Relaxed surfaces of In3AlP4 (P-43m)

Miller indices refer to the conventional cell with roughly a = 5.8 Å. A slab's termination, or an adsorbate's site, needn't be the most stable one. Unless it was free, the lattice is the bulk crystal's, which may come from another functional.

A (110) slab (3 Al, 9 In and 12 P atoms), relaxed in r2SCAN+rVV10 with the first 8 atoms held:
24
Lattice="5.7761 0 0 0 8.1686 0 0 0 24.6439" pbc="T T F"
In 2.888 2.042 11.347
P 1.378 4.084 11.254
In 2.888 6.126 11.347
P 1.378 0 11.441
Al 0 0 13.39
P 4.398 1.949 13.39
In 0 4.084 13.39
P 4.398 6.22 13.39
P 1.324 0 6.987
P 1.121 4.084 7.176
In 2.51 2.076 7.687
In 2.51 6.093 7.687
In 0.056 0 9.223
P 4.428 2.132 9.306
Al 0.021 4.084 9.264
P 4.428 6.037 9.306
P 1.417 0 15.31
In 2.93 2.04 15.513
P 1.41 4.084 15.516
In 2.93 6.128 15.513
Al 5.388 4.084 17.015
In 5.412 0 17.088
P 4.265 2.153 17.702
P 4.265 6.016 17.702

A (100) slab (3 Al, 9 In and 12 P atoms), relaxed in r2SCAN+rVV10:
24
Lattice="5.7761 0 0 0 5.7761 0 0 0 31.6682" pbc="T T F"
In 2.888 0 8.288
P 4.655 1.569 8.58
P 1.121 4.207 8.58
In 2.888 2.888 10.02
Al 0 0 10.054
P 1.392 1.375 11.438
P 4.384 4.401 11.438
In 0 2.888 12.933
In 2.888 0 12.96
P 4.405 1.382 14.456
P 1.372 4.395 14.456
Al 0 0 15.834
In 2.888 2.888 15.834
P 1.382 1.372 17.212
P 4.395 4.405 17.212
In 2.888 0 18.735
In 0 2.888 18.709
P 4.401 1.392 20.23
P 1.375 4.384 20.23
Al 0 0 21.614
In 2.888 2.888 21.648
P 1.569 1.121 23.088
P 4.207 4.655 23.088
In 0 2.888 23.38

A (110) slab (5 Al, 15 In and 20 P atoms), relaxed in r2SCAN+rVV10 with the first 16 atoms held:
40
Lattice="5.7761 0 0 0 8.1686 0 0 0 32.8125" pbc="T T F"
Al 0 0 13.39
P 4.398 1.949 13.39
In 0 4.084 13.39
P 4.398 6.22 13.39
P 1.378 0 15.339
In 2.888 2.042 15.432
In 2.888 6.126 15.432
P 1.378 4.084 15.525
In 0 0 17.474
P 4.398 2.135 17.474
Al 0 4.084 17.474
P 4.398 6.033 17.474
P 1.378 4.084 19.423
In 2.888 2.042 19.516
In 2.888 6.126 19.516
P 1.378 0 19.609
P 1.309 0 6.975
P 1.094 4.084 7.175
In 2.484 2.078 7.693
In 2.484 6.091 7.693
In 0.015 0 9.191
P 4.4 2.134 9.313
Al 5.773 4.084 9.265
P 4.4 6.035 9.313
P 1.366 4.084 11.246
P 1.335 0 11.412
In 2.873 2.028 11.37
In 2.873 6.141 11.37
Al 5.76 0 21.532
In 5.76 4.084 21.53
P 4.37 1.95 21.587
P 4.37 6.219 21.587
P 1.39 0 23.469
In 2.896 2.041 23.703
P 1.379 4.084 23.674
In 2.896 6.127 23.703
In 5.385 0 25.246
Al 5.36 4.084 25.18
P 4.246 2.153 25.882
P 4.246 6.016 25.882

A (320) slab (7 Al, 21 In and 28 P atoms), relaxed in r2SCAN+rVV10 with the first 24 atoms held:
56
Lattice="5.7761 0 0 0 20.8259 0 0 0 26.6641" pbc="T T F"
P 1.378 18.842 10.992
P 4.398 8.319 11.065
In 2.888 0 11.484
In 0 10.413 11.484
P 4.398 12.507 11.903
P 1.378 1.984 11.976
In 2.888 4.005 12.285
Al 0 14.418 12.285
P 1.378 6.026 12.594
P 4.398 16.329 12.667
In 2.888 8.01 13.086
In 0 18.423 13.086
P 4.398 20.517 13.505
P 1.378 9.994 13.578
Al 0 1.602 13.887
In 2.888 12.015 13.887
P 1.378 14.036 14.196
P 4.398 3.513 14.269
In 0 5.607 14.688
In 2.888 16.02 14.688
P 4.398 7.701 15.107
P 1.378 18.004 15.18
Al 0 9.612 15.489
In 2.888 20.025 15.489
P 1.389 2.751 7.597
P 2.063 18.997 7.624
In 2.618 0.602 7.987
P 3.756 17.866 8.476
P 1.127 6.78 8.582
In 2.528 4.702 8.666
Al 0.003 19.137 9.065
P 1.256 10.84 9.276
P 4.584 0.346 9.516
In 2.467 8.682 9.489
In 0.093 2.464 9.799
P 1.114 14.866 10.241
P 4.427 4.505 10.304
In 2.444 12.783 10.292
Al 0.013 6.42 10.635
In 2.811 16.734 10.624
P 1.385 1.221 15.78
P 4.389 11.538 15.946
In 5.427 13.855 15.975
In 2.934 3.149 16.352
Al 5.346 17.732 16.631
P 1.385 5.142 16.772
P 4.161 15.739 16.953
In 2.874 7.157 17.143
P 1.445 9.284 17.377
In 5.377 0.805 17.493
P 4.179 19.452 17.667
Al 5.372 4.763 18.228
In 3.44 10.753 18.246
P 4.228 2.779 18.542
In 5.297 8.589 18.802
P 4.176 6.453 19.3

A (311) slab (12 Al, 36 In and 48 P atoms), relaxed in r2SCAN+rVV10 with the first 40 atoms held:
96
Lattice="14.1484 0 0 -4.7161 15.6417 0 0 0 24.7893" pbc="T T F"
P 10.665 3.216 10.494
P 8.307 11.036 10.494
P 9.325 7.077 10.574
P 6.967 14.898 10.574
P 3.591 3.118 10.653
P 2.358 7.207 10.653
P 1.233 10.939 10.653
P 0 15.028 10.653
Al 4.716 1.422 11.9
In 11.79 1.422 11.9
In 3.537 5.332 11.9
In 10.611 5.332 11.9
Al 2.358 9.243 11.9
In 9.432 9.243 11.9
In 1.179 13.153 11.9
In 8.253 13.153 11.9
P 5.949 6.06 12.236
P 3.591 13.88 12.236
P 6.967 2.101 12.315
P 4.609 9.921 12.315
P 0 2.23 12.395
P -1.125 5.962 12.395
P -2.358 10.051 12.395
P -3.483 13.783 12.395
In 1.179 0.355 13.641
In 8.253 0.355 13.641
Al 0 4.266 13.641
In 7.074 4.266 13.641
In -1.179 8.176 13.641
In 5.895 8.176 13.641
Al -2.358 12.087 13.641
In 4.716 12.087 13.641
P 3.591 1.083 13.977
P 1.233 8.904 13.977
P 10.665 0.985 14.136
P 2.25 4.944 14.057
P 9.432 5.074 14.136
P 8.307 8.806 14.136
P -0.108 12.765 14.057
P 7.074 12.895 14.136
P 10.827 1.178 7.494
P 7.363 12.826 7.523
In 2.629 11.344 8.028
In 8.059 15.232 8.32
P 1.093 0.318 8.535
P -0.149 4.123 8.522
P -2.526 12.11 8.546
P -0.821 8.277 8.587
P 5.381 12.392 8.629
In 1.858 14.464 8.601
P 8.94 0.471 8.65
Al 11.997 2.898 8.663
P 7.326 4.431 8.707
P 6.195 8.193 8.702
Al 9.288 12.026 8.68
In 4.863 4.268 8.792
In 4.059 6.958 8.791
In 11.109 7.637 9.035
In 1.092 2.393 9.969
In -0.021 6.207 10.029
Al 7.06 6.404 10.004
In -2.446 14.248 9.988
In 8.256 2.5 10.058
In 5.9 10.319 10.056
In -1.239 10.461 10.056
Al 4.848 14.243 10.094
In 3.277 3.097 15.447
Al 9.311 6.995 15.413
In 0.995 10.911 15.435
Al 7.117 14.841 15.435
In -0.091 14.925 15.436
In 10.572 3.216 15.45
In 2.282 7.174 15.463
In 8.235 11.074 15.457
P -1.082 3.929 15.795
P 11.517 7.741 15.781
P -3.417 11.795 15.81
P 5.639 3.904 15.902
P 3.363 11.751 15.857
P 4.753 8.052 16.024
P 9.383 15.598 15.965
P 7.059 0.182 16.054
In 0.762 2.301 16.524
Al 7.324 2.499 16.628
Al 5.035 10.36 16.633
In -2.689 14.174 16.552
In -0.861 6.254 16.705
In -1.985 9.954 16.719
In 4.018 14.019 16.744
In 6.298 6.192 16.767
P 8.641 5.924 17.537
P 6.357 13.778 17.547
P 9.086 3.704 17.552
P 6.786 11.553 17.595
P 0.959 7.64 17.695
P 0.304 9.772 17.703

A (211) slab (5 Al, 15 In and 20 P atoms), relaxed in r2SCAN+rVV10 with the first 16 atoms held:
40
Lattice="8.1686 0 0 0 10.0044 0 0 0 24.9513" pbc="T T F"
P 0 2.539 10.6
In 0 0 10.707
Al 4.084 0 10.707
P 4.084 2.387 10.707
In 2.042 3.335 11.886
In 6.126 3.335 11.886
P 1.949 5.874 11.94
P 6.22 5.874 11.94
P 4.084 9.209 12.958
Al 0 6.67 13.065
In 4.084 6.67 13.065
P 0 9.057 13.065
In 2.042 0 14.244
In 6.126 0 14.244
P 2.135 2.539 14.298
P 6.033 2.539 14.298
P 1.898 2.848 6.907
P 6.264 2.852 6.921
In 2.03 0.754 7.961
In 6.133 0.751 7.959
P 0 5.815 8.056
P 4.079 5.972 8.052
Al 0.004 3.497 8.314
In 4.076 3.486 8.278
In 2.022 6.375 9.417
In 6.141 6.375 9.41
P 2.157 9.045 9.658
P 6.01 9.045 9.657
P 0.198 5.944 15.335
Al 4.168 3.388 15.429
In 8.132 3.392 15.452
P 3.864 5.75 15.487
In 6.102 6.603 16.014
P 6.034 9.062 16.688
P 1.804 9.342 16.759
Al 7.895 0.41 17.141
In 3.98 0.519 17.247
In 1.956 6.505 17.478
P 4.967 2.751 17.69
P 7.218 2.538 17.766

A (310) slab (6 Al, 18 In and 24 P atoms), relaxed in r2SCAN+rVV10 with the first 24 atoms held:
48
Lattice="5.7761 0 0 0 18.2655 0 0 0 28.0391" pbc="T T F"
P 1.378 0.955 11.653
In 0 5.48 11.736
Al 0 14.612 11.736
P 1.378 10.004 11.82
In 2.888 2.74 12.65
In 2.888 11.873 12.65
P 4.398 16.356 12.608
P 4.398 7.39 12.691
P 1.378 13.741 13.48
In 0 0 13.563
P 1.378 4.525 13.646
Al 0 9.133 13.563
P 4.398 10.876 14.435
P 4.398 1.91 14.518
In 2.888 6.393 14.476
In 2.888 15.526 14.476
P 1.378 8.261 15.306
Al 0 3.653 15.389
In 0 12.786 15.389
P 1.378 17.311 15.473
In 2.888 0.913 16.303
P 4.398 5.396 16.261
In 2.888 10.046 16.303
P 4.398 14.696 16.344
P 1.026 2.781 8.021
In 2.835 1.236 8.254
P 4.589 18.069 8.988
In 2.421 4.412 9.419
P 1.203 6.52 9.678
P 1.123 15.604 9.838
Al 5.705 1.722 9.91
In 2.899 14.014 10.064
P 4.39 3.547 10.737
In 2.846 17.297 10.81
P 4.672 12.643 10.861
In 2.552 7.991 11.165
In 5.425 7.512 16.916
P 1.595 3.055 17.131
Al 5.745 16.482 17.218
P 1.364 11.85 17.331
In 5.774 1.506 17.973
In 2.799 13.819 18.131
P 4.191 17.997 18.251
P 4.148 9.1 18.367
Al 5.282 11.078 18.545
P 1.504 15.886 19.017
In 5.699 14.255 19.741
P 4.106 12.495 20.024

A (310) slab (9 Al, 27 In and 36 P atoms), relaxed in r2SCAN+rVV10 with the first 24 atoms held:
72
Lattice="5.7761 0 0 0 18.2655 0 0 0 33.5188" pbc="T T F"
P 4.398 10.876 14.435
P 4.398 1.91 14.518
In 2.888 6.393 14.476
In 2.888 15.526 14.476
P 1.378 8.261 15.306
Al 0 3.653 15.389
In 0 12.786 15.389
P 1.378 17.311 15.473
In 2.888 0.913 16.303
P 4.398 5.396 16.261
In 2.888 10.046 16.303
P 4.398 14.696 16.344
P 1.378 2.782 17.133
In 0 7.306 17.216
Al 0 16.439 17.216
P 1.378 11.831 17.299
In 2.888 4.566 18.129
In 2.888 13.699 18.129
P 4.398 18.182 18.088
P 4.398 9.216 18.171
In 0 1.827 19.043
Al 0 10.959 19.043
P 1.378 15.567 18.959
P 1.378 6.351 19.126
P 1.002 2.824 8.055
In 2.808 1.27 8.286
P 4.571 18.103 9.001
In 2.418 4.448 9.435
P 1.258 6.592 9.68
Al 5.681 1.753 9.937
P 1.098 15.606 9.852
In 2.877 14.024 10.08
P 4.365 3.577 10.779
P 4.665 12.635 10.816
In 2.834 17.292 10.817
In 2.507 8.12 11.235
P 1.172 10.153 11.649
P 1.37 0.96 11.657
In 5.76 5.554 11.665
Al 5.773 14.57 11.753
In 2.911 11.76 12.584
P 4.387 16.346 12.61
In 2.859 2.751 12.698
P 4.428 7.441 12.7
Al 0.077 9.226 13.528
P 1.421 13.709 13.477
P 1.333 4.553 13.617
In 5.763 18.25 13.565
P 4.346 12.659 19.943
In 2.87 17.374 19.948
P 4.427 3.761 20.007
In 2.991 8.098 20.028
P 1.409 10.033 20.742
In 5.732 14.589 20.801
Al 0.033 5.557 20.922
P 1.374 0.892 20.954
In 2.877 2.796 21.801
P 4.38 16.502 21.807
In 2.863 11.773 21.857
P 4.283 7.046 21.969
In 5.418 9.218 22.336
Al 5.729 0.032 22.678
P 1.587 4.897 22.676
P 1.334 13.643 22.75
In 5.754 3.319 23.449
In 2.767 15.607 23.571
P 4.176 1.542 23.722
P 4.206 10.844 23.841
Al 5.274 12.865 23.987
P 1.481 17.671 24.475
In 5.665 16.043 25.181
P 4.079 14.271 25.456

A (210) slab (4 Al, 12 In and 16 P atoms), relaxed in r2SCAN+rVV10 with the first 14 atoms held:
32
Lattice="5.7761 0 0 0 12.9157 0 0 0 24.5547" pbc="T T F"
In 0 1.292 10.311
In 2.888 7.749 10.311
P 1.378 9.716 10.868
P 4.398 3.317 10.986
Al 0 5.166 11.602
In 2.888 11.624 11.602
P 4.398 7.015 12.218
P 1.378 0.616 12.336
In 2.888 2.583 12.894
In 0 9.041 12.894
P 1.378 4.55 13.451
P 4.398 11.067 13.569
Al 0 0 14.185
In 2.888 6.458 14.185
In 0.31 7.376 7.088
P 2.067 10.145 7.418
P 1.314 1.84 8.145
P 3.851 8.941 8.217
In 2.532 12.547 8.177
Al 0.026 10.237 9.018
In 2.482 3.706 9.358
P 1.208 5.865 9.634
P 4.53 12.161 9.637
P 1.618 8.493 14.832
P 4.275 1.818 14.958
In 5.458 4.104 15.321
In 2.995 10.548 15.61
Al 5.557 8.197 16.175
P 0.881 11.887 16.217
P 4.328 6.15 16.347
In 1.802 1.694 16.521
P 5.143 10.386 17.118
